Relaxed structures: amorphous La64Nb36 oxide

A learned potential made each cell by melting and quenching, and DFT then relaxed it at 0 K.

A cell of the glass, with its volume free (La23Nb13O67), relaxed in r2SCAN+rVV10:
103
Lattice="11.6523 0 0 0 11.6523 0 0 0 11.6523" pbc="T T T"
La 10.907 3.563 0.349
O 0.042 7.007 0.291
La 4.056 7.617 0.335
O 10.799 1.149 0.715
O 1.515 9.314 0.709
O 6.172 9.906 0.771
O 9.019 5.246 0.881
Nb 11.324 9.01 0.948
O 3.49 0.941 0.962
O 6.396 6.86 1.031
O 9.42 8.069 1.038
La 3.113 3.813 1.103
O 7.405 1.204 1.361
La 1.272 0.366 1.45
La 6.717 4.72 1.63
O 3.025 6.079 1.61
O 1.192 2.701 1.833
Nb 10.1 6.398 1.992
La 5.291 0.082 2.221
O 11.095 10.393 2.213
La 7.35 8.52 2.368
La 9.459 0.482 2.463
O 11.445 5.147 2.482
O 4.939 3.171 2.716
O 11.431 7.806 2.7
O 9.898 2.806 2.963
O 3.07 11.192 3.295
La 1.829 6.788 3.369
O 9.023 6.762 3.435
O 8.636 10.181 3.5
O 7.426 3.789 3.575
O 3.988 7.798 3.724
O 5.82 9.883 3.727
La 0.521 3.277 4.031
O 0.431 0.594 4.123
O 2.281 4.57 4.137
O 6.2 1.114 4.234
Nb 5.601 2.978 4.466
Nb 8.865 3.021 4.548
La 10.321 8.812 4.514
Nb 1.782 10.982 4.59
O 1.009 9.317 4.71
O 9.133 1.172 4.943
O 6.949 7.829 4.909
Nb 5.162 8.423 4.985
O 5.46 4.814 5.103
La 7.442 10.94 5.386
O 10.08 4.043 5.465
O 4.195 2.528 5.643
O 1.915 6.716 5.818
O 7.281 3.102 5.938
La 3.429 4.929 6.16
O 4.875 9.851 6.245
O 9.509 10.226 6.301
O 2.186 11.587 6.262
O 4.903 7.123 6.54
O 10.942 7.668 6.545
La 11.115 0.629 6.59
La 7.115 5.912 6.651
La 4.471 0.489 6.937
O 0.614 2.677 6.905
O 6.815 0.815 7.063
Nb 0.976 7.355 7.308
O 2.164 8.769 7.73
Nb 7.664 2.381 7.756
O 8.32 4.208 7.922
O 9.416 1.728 7.962
La 10.607 4.139 8.04
O 8.188 7.288 8.132
O 1.125 5.637 8.216
La 9.73 9.034 8.328
O 3.862 4.103 8.372
La 4.464 8.521 8.366
O 11.356 10.991 8.439
O 3.372 0.883 8.807
O 5.778 10.43 8.783
O 6.202 5.446 9.034
La 1.907 2.805 9.063
O 0.031 7.882 9.11
O 6.419 2.534 9.187
O 11.394 2.661 9.793
Nb 5.089 4.136 9.833
La 1.395 9.803 9.827
O 10.663 5.451 10.009
La 10.302 0.607 10.168
O 2.416 7.378 10.243
O 8.144 9.195 10.22
O 7.918 0.116 10.284
O 5.742 8.24 10.281
Nb 0.749 6.266 10.351
La 7.74 6.845 10.385
Nb 6.537 10.158 10.476
O 3.684 10.268 10.527
O 3.73 2.68 10.636
Nb 3.652 0.527 10.706
O 1.641 0.472 10.752
O 8.843 2.559 10.952
O 1.428 4.598 10.982
O 10.882 9.931 11.019
O 5.591 0.434 11.069
O 4.494 5.295 11.145
Nb 7.225 1.728 11.209
O 6.198 3.374 11.507

A cell of the glass, with its volume free (La23Nb13O67), relaxed in r2SCAN+rVV10:
103
Lattice="11.6158 0 0 0 11.6158 0 0 0 11.6158" pbc="T T T"
O 1.085 9.793 0.037
O 2.523 7.052 0.08
O 9.7 1.273 0.28
O 6.059 2.765 0.4
O 9.669 10.155 0.396
O 9.63 4.789 0.679
La 5.898 10.007 0.672
Nb 10.861 3.02 0.781
La 9.291 7.811 0.794
O 7.233 8.275 1.101
O 6.345 5.463 1.24
O 0.563 1.793 1.297
Nb 4.645 2.017 1.373
O 0.167 7.439 1.548
O 2.394 11.451 1.477
O 3.21 3.178 1.652
O 0.459 4.292 1.739
La 11.428 11.249 1.682
O 4.565 8.78 2.019
O 5.025 0.25 2.082
La 7.52 3.653 2.154
La 2.631 5.791 2.184
O 9.745 2.852 2.438
La 6.128 7.148 2.858
O 5.465 2.668 3.002
O 7.102 10.162 3.062
La 10.394 5.132 3.201
O 9.344 8.202 3.284
O 9.719 11.244 3.265
La 1.526 2.681 3.365
La 3.224 10.111 3.367
O 0.765 10.011 3.484
O 4.372 5.53 3.701
O 7.766 5.441 3.814
O 0.276 0.875 3.937
O 2.536 7.927 3.852
Nb 8.629 9.898 4.035
O 1.448 5.454 4.206
La 0.19 7.876 4.218
La 6.121 0.581 4.301
O 7.558 2.571 4.415
O 3.291 1.204 4.457
O 11.17 3.525 4.603
La 9.643 1.739 4.677
La 5.768 3.985 5.091
O 5.034 10.168 5.186
Nb 0.232 11.044 5.159
O 10.448 6.123 5.332
O 8.201 11.433 5.307
O 5.688 7.338 5.379
O 10.523 9.641 5.38
La 3.377 6.719 5.586
O 7.779 8.941 5.647
O 1.906 10.699 5.843
La 8.304 6.667 5.933
Nb 3.305 1.727 6.249
O 5.294 1.77 6.191
O 1.477 2.28 6.399
La 0.508 4.712 6.351
O 10.88 0.467 6.486
O 3.656 3.737 6.462
Nb 5.776 9.032 6.458
O 0.952 7.578 6.581
O 7.408 4.495 6.808
O 4.083 8.631 7.343
La 9.181 10.489 7.374
O 10.084 3.342 7.51
O 7.733 1.426 7.724
O 3.471 0.556 7.754
Nb 8.25 3.179 7.838
O 3.242 5.905 7.829
O 6.737 7.452 7.771
O 6.524 10.21 7.776
O 9.589 7.756 7.896
O 11.533 9.709 8.055
La 2.232 10.136 8.094
Nb 11.505 7.778 8.151
O 11.604 5.815 8.365
Nb 3.639 4.172 8.541
La 0.19 1.75 8.588
La 5.673 0.79 8.76
O 5.265 3.162 8.795
O 2.092 3.31 8.882
O 9.908 0.356 9.262
Nb 7.473 8.12 9.348
O 1.535 8.095 9.394
O 8.152 3.746 9.587
La 3.797 7.443 9.603
O 8.528 9.629 9.692
O 1.47 0.245 9.888
La 10.09 5.195 9.953
O 4.157 5.201 10.132
O 8.107 6.631 10.313
O 5.9 8.368 10.279
O 3.637 10.035 10.384
O 11.133 3.172 10.512
O 10.929 7.446 10.51
O 7.148 0.122 10.741
La 6.308 4.786 10.741
Nb 9 11.494 10.822
O 4.064 1.061 11.171
Nb 2.676 11.394 11.235
Nb 0.917 7.982 11.462

A cell of the glass, with its volume free (La23Nb13O67), relaxed in r2SCAN+rVV10:
103
Lattice="11.6007 0 0 0 11.6007 0 0 0 11.6007" pbc="T T T"
O 3.177 8.243 -0.001
O 1.893 10.616 0.53
O 6.502 10.863 0.572
O 0.59 7.821 0.839
O 0.908 2.73 0.933
La 3.317 3.13 0.973
O 10.636 0.761 1.104
O 7.569 8.417 1.053
La 9.948 8.926 1.118
O 10.839 5.369 1.214
O 9.409 3.239 1.305
O 7.687 5.385 1.262
O 4.115 5.173 1.41
O 4.384 10.233 1.728
Nb 6.12 9.29 1.902
Nb 11.019 2.424 1.958
La 2.69 6.998 2.105
La 7.413 1.138 2.199
O 5.523 2.706 2.411
Nb 9.188 5.251 2.364
O 5.251 7.702 2.393
O 0 10.026 2.736
O 8.891 10.661 2.669
O 9.46 6.99 2.81
La 2.372 10.93 2.778
La 5.79 5.226 2.987
O 3.225 1.606 3.289
O 0.383 1.225 3.364
O 9.397 1.576 3.434
O 10.866 3.932 3.421
O 0.687 6.455 3.43
Nb 10.47 11.456 3.354
O 2.575 8.788 3.647
O 6.451 9.895 3.613
O 8.158 4.682 3.883
Nb 4.826 2.115 4.301
O 4.015 6.349 4.271
O 6.495 1.256 4.57
Nb 0.337 5.091 4.603
La 4.696 8.518 4.772
O 4.928 3.874 4.875
La 0.386 8.757 4.87
O 1.741 3.954 5.061
O 10.463 10.861 5.067
O 1.817 10.856 5.312
La 8.97 2.939 5.361
La 8.228 9.88 5.358
La 1.6 1.525 5.474
O 6.778 7.756 5.794
O 9.82 8.286 5.772
O 4.021 1.37 5.868
O 10.533 4.838 5.885
O 1.142 6.465 5.924
La 3.458 5.36 6.192
La 8.707 6.429 6.385
O 8.524 0.821 6.453
O 11.096 1.939 6.579
O 5.085 10.116 6.583
O 7.271 4.383 6.651
O 3.223 7.826 7.191
La 6.15 0.448 7.25
O 0.684 8.93 7.334
La 2.793 10.224 7.363
O 7.963 9.9 7.602
Nb 9.829 1.111 7.85
Nb 1.141 7.127 7.791
O 9.242 3.112 7.948
O 5.08 5.606 8.049
O 10.987 6.56 7.954
O 2.053 2.437 8.123
La 11.556 3.942 8.094
La 6.135 8.421 8.063
O 5.359 2.626 8.199
Nb 6.321 4.263 8.203
O 2.078 5.435 8.262
O 10.803 11.23 8.411
O 8.105 7.223 8.522
O 4.041 0.411 8.618
La 9.977 8.952 8.71
O 8.2 0.897 9.102
Nb 3.545 2.16 9.162
O 10.852 1.987 9.525
O 6.069 10.7 9.499
O 2.258 10.06 9.635
O 7.224 4.535 9.803
O 1.173 7.449 9.806
O 10.83 4.714 10.162
La 3.588 6.165 10.172
O 5.555 7.527 10.177
O 3.968 3.712 10.254
La 8.968 3.038 10.485
Nb 7.534 11.298 10.514
O 8.728 9.931 10.644
La 0.491 0.461 10.687
O 2.992 1.33 10.834
O 11.323 9.841 10.822
La 7.609 6.781 10.854
O 10.012 7.314 10.904
La 4.136 10.647 10.989
Nb 1.434 8.959 11.106
Nb 11.554 6.037 11.288
O 7.705 1.365 11.54
O 1.761 5.484 11.596

A cell of the glass, with its volume free (La23Nb13O67), relaxed in r2SCAN+rVV10:
103
Lattice="11.6116 0 0 0 11.6116 0 0 0 11.6116" pbc="T T T"
O 8.756 8.087 0.144
Nb 9.168 3.466 0.167
O 2.917 7.947 0.185
O 0.095 10.657 0.24
La 4.19 11.493 0.286
O 5.044 9.308 0.734
O 8.086 10.93 0.673
La 5.651 3.206 0.754
O 7.797 2.016 0.859
O 10.352 2.085 1.042
O 9.744 4.721 1.385
O 4.559 5.542 1.352
La 7.186 8.768 1.706
O 4.381 1.576 1.787
O 1.236 6.032 1.82
O 2.543 10.758 1.773
Nb 0.551 10.63 2.047
La 0.491 3.432 2.294
O 0.901 8.743 2.41
O 7.425 6.586 2.482
O 0.709 0.873 2.555
La 3.39 8.725 2.587
La 9.078 0.9 2.683
O 6.584 4.139 2.81
Nb 5.626 5.846 2.834
O 10.399 10.517 2.784
O 4.914 10.589 3.234
Nb 0.541 6.932 3.354
O 5.34 7.707 3.425
La 3.012 0.904 3.543
O 9.95 3.043 3.605
O 2.406 3.142 3.552
La 9.073 5.39 3.639
O 6.914 1.174 3.704
O 10.358 7.478 3.726
O 7.675 10.177 3.727
O 0.181 5.191 3.998
O 4.674 5.313 4.377
Nb 6.172 11.255 4.424
O 1.819 10.416 4.456
O 1.901 7.516 4.596
La 5.961 3.111 4.859
La 9.716 9.669 4.862
O 9.998 0.765 5.134
O 4.738 0.686 5.329
La 2.509 4.501 5.406
O 7.307 5.364 5.42
Nb 10.215 2.688 5.46
O 0.448 2.724 5.838
O 8.129 2.815 5.863
O 3.907 9.093 5.896
Nb 2.021 9.278 5.898
O 9.872 4.603 6.002
La 5.633 7.231 6.046
O 8.102 8.329 6.159
O 0.026 9.202 6.226
O 4.367 3.453 6.379
O 6.75 10.988 6.37
O 0.976 5.783 6.956
O 3.82 6.067 7.028
La 0.095 0.332 7.135
Nb 8.108 4.728 7.078
O 9.268 10.632 7.21
O 2.188 10.723 7.263
O 10.152 2.168 7.53
La 4.543 10.999 7.534
Nb 7.758 9.435 7.629
La 8.149 1.191 7.692
La 10.896 7.525 7.797
O 5.946 8.953 7.839
O 6.768 5.946 7.887
O 1.89 8.169 7.867
O 7.2 3.389 8.106
Nb 2.333 6.361 8.234
La 11.526 4.055 8.315
O 9.402 5.564 8.304
La 4.994 4.282 8.423
O 4.053 1.631 8.622
O 2.52 4.179 8.598
O 1.05 2.029 8.746
O 8.728 8.365 8.862
O 11.41 11.174 9.211
O 7.497 10.97 9.409
O 1.002 6.044 9.595
Nb 2.746 2.387 9.689
O 3.76 6.625 9.69
O 11.344 8.446 9.742
La 1.546 9.782 9.816
O 4.049 9.768 9.791
O 8.992 1.459 10.155
La 8.081 6.438 10.259
O 10.376 3.715 10.404
O 2.379 0.647 10.591
O 4.052 3.583 10.611
La 9.704 9.734 10.604
O 5.844 1.225 10.827
La 11.573 1.354 10.815
Nb 4.485 8.187 10.768
Nb 7.576 0.585 10.988
O 6.133 7.371 10.982
O 7.544 4.305 11.143
O 1.491 3.182 11.385
La 2.405 5.427 11.456

A cell of the glass, with its volume free (La22Nb12O63), relaxed in r2SCAN+rVV10:
97
Lattice="11.4769 0 0 0 11.4769 0 0 0 11.4769" pbc="T T T"
O 6.822 11.193 0.046
O 3.674 4.082 0.194
O 9.855 5.165 0.271
Nb 5.533 9.672 0.299
O 7.035 5.245 0.393
O 4.509 0.833 0.482
O 8.656 2.285 0.454
O 1.259 6.26 0.704
Nb 10.285 1.236 0.814
O 3.798 9.128 0.795
La 4.888 6.156 0.912
O 11.324 2.9 0.978
O 9.275 10.979 0.991
La 2.388 11.277 1.048
Nb 4.434 2.73 1.201
O 0.231 0.294 1.762
O 8.536 8.314 1.872
O 1.375 8.763 1.863
O 2.875 2.031 1.957
O 6.209 2.378 2.11
La 9.047 3.975 2.126
O 5.936 9.931 2.188
La 7.413 0.317 2.363
La 10.579 9.542 2.414
Nb 1.322 6.878 2.493
O 9.493 1.545 2.732
O 3.32 6.86 2.668
O 4.61 4.089 2.833
O 6.012 7.303 2.793
O 10.935 7.146 2.908
La 0.979 2.796 3.141
O 1.346 5.032 3.265
Nb 7.421 8.348 3.423
La 4.046 8.886 3.542
O 2.519 10.968 3.556
O 8.613 10.084 3.801
Nb 6.123 3.314 3.927
O 7.47 4.53 3.919
O 10.35 3.782 4.052
O 6.937 1.664 4.523
La 3.367 5.301 4.743
O 1.567 7.113 4.704
O 8.409 7.336 4.651
O 6.2 9.253 4.755
O 0.592 1.309 4.893
O 11.335 10.152 4.917
La 10.835 5.972 4.962
La 9.662 1.393 5.056
Nb 1.5 11.018 5.101
O 2.501 3.096 5.311
O 4.48 7.441 5.477
O 5.392 3.859 5.568
O 2.69 9.768 5.931
La 9.08 9.299 6.142
La 7.112 5.491 6.491
O 8.493 11.474 6.479
O 0.286 4.228 6.576
Nb 5.467 8.695 6.595
Nb 1.452 2.589 6.751
O 8.475 2.867 6.805
O 9.358 5.327 6.753
O 1.863 0.569 6.919
La 6.626 1.213 6.936
O 10.9 7.705 6.906
O 5.488 10.591 6.947
La 2.05 7.601 6.96
O 3.159 5.558 7.13
O 7.033 7.889 7.131
O 11.019 1.923 7.267
Nb 10.055 3.698 7.434
O 4.162 8.484 7.963
La 3.479 10.715 8.257
O 2.132 3.014 8.394
O 9.945 9.797 8.36
O 6.356 4.603 8.46
O 4.747 1.3 8.645
O 1.196 9.105 8.655
La 0.278 11.34 8.762
Nb 10.687 7.903 8.855
La 4.025 4.66 8.975
O 9.115 6.988 9.113
O 7.352 1.078 9.336
O 10.039 3.856 9.257
O 0.555 6.598 9.372
O 4.931 10.508 10.095
Nb 5.666 0.953 10.242
La 7.751 3.744 10.235
La 8.714 10.577 10.247
O 1.97 11.088 10.295
O 10.412 0.729 10.432
O 3.643 6.541 10.378
O 10.468 8.691 10.725
La 0.325 4.609 10.808
La 2.002 8.088 10.761
O 5.68 2.743 10.894
O 6.42 8.183 11.239
La 8.605 7.043 11.422

A cell of the glass, with its volume free (La23Nb13O67), relaxed in r2SCAN+rVV10:
103
Lattice="11.5648 0 0 0 11.5648 0 0 0 11.5648" pbc="T T T"
O 9.557 5.355 0.099
O 5.31 9.71 0.477
Nb 1.227 3.105 0.683
Nb 6.839 2.12 0.796
O 1.425 1.079 0.877
O 0.65 4.947 1.044
O 7.488 6.96 1.13
O 4.251 5.992 1.248
O 1.855 7.716 1.292
O 7.985 9.906 1.325
O 5.856 3.631 1.547
O 8.45 2.384 1.607
O 2.88 3.493 1.601
O 10.446 0.337 1.657
O 10.132 7.685 1.762
O 3.217 10.38 1.996
O 6.098 0.856 2.066
Nb 8.5 8.42 2.233
La 10 4.25 2.274
O 0.269 2.686 2.573
Nb 2.108 9 2.604
Nb 0.394 0.765 2.702
La 2.315 5.608 2.784
La 5.948 5.818 2.804
O 0.68 10.249 2.756
La 5.428 9.997 2.869
La 4.307 2.252 3.055
O 6.935 7.999 3.442
O 3.738 8.151 3.38
La 8.555 0.576 3.48
O 8.005 4.939 3.614
O 2.211 0.925 3.656
O 4.167 4.516 3.829
O 9.13 9.459 3.762
O 0.008 5.326 3.885
O 1.204 8.082 4.148
O 9.414 2.782 4.189
O 11.012 0.504 4.336
O 6.826 2.054 4.594
O 6.883 10.748 4.629
La 11.122 9.623 4.918
O 4.032 10.765 4.857
Nb 7.79 3.62 4.995
O 4.092 1.937 5.362
O 2.262 5.963 5.399
Nb 2.576 0.391 5.54
Nb 0.244 6.152 5.541
La 7.672 8.673 5.606
O 10.301 7.359 5.666
La 3.048 8.358 5.702
O 6.275 4.492 5.847
O 1.535 10.364 6.015
La 10.818 2.449 6.093
La 3.937 4.216 6.124
O 9.129 0.728 6.24
O 1.536 1.893 6.235
O 5.337 8.272 6.234
La 5.715 0.399 6.257
O 8.683 3.657 6.669
O 11.291 4.87 6.731
O 9.707 9.697 7.017
O 0.901 7.468 7.24
O 3.372 0.228 7.309
O 7.375 7.119 7.539
O 7.141 10.243 7.502
Nb 8.707 11.235 7.7
O 4.975 5.647 7.94
Nb 5.548 7.429 7.925
O 2.317 4.531 7.952
O 3.319 7.696 8.045
O 7.226 1.263 8.186
La 7.001 4.401 8.217
La 10.066 7.538 8.203
La 2.209 2.006 8.503
O 11.238 2.123 8.514
O 4.819 2.723 8.508
Nb 1.993 6.227 8.548
La 1.649 9.729 8.662
O 8.829 5.49 9.179
O 0.208 6.051 9.376
O 5.648 8.424 9.484
O 9.269 11.169 9.478
Nb 5.902 1.524 9.577
La 10.633 4.023 9.574
O 5.121 11.41 9.551
O 11.432 8.789 9.736
O 1.511 0.192 9.785
O 2.719 6.174 10.253
O 8.688 7.956 10.333
O 6.317 5.827 10.399
O 6.784 3.167 10.508
O 2.033 3.286 10.566
O 2.695 9.364 10.59
La 7.083 10.004 10.583
La 10.983 0.486 10.858
Nb 8.071 6.304 10.914
O 7.211 0.738 11.024
La 4.392 4.235 11.165
O 4.711 1.861 11.291
La 4.174 7.811 11.29
La 3.424 11.387 11.419
O 10.975 2.733 11.472
La 11.543 7.222 11.511
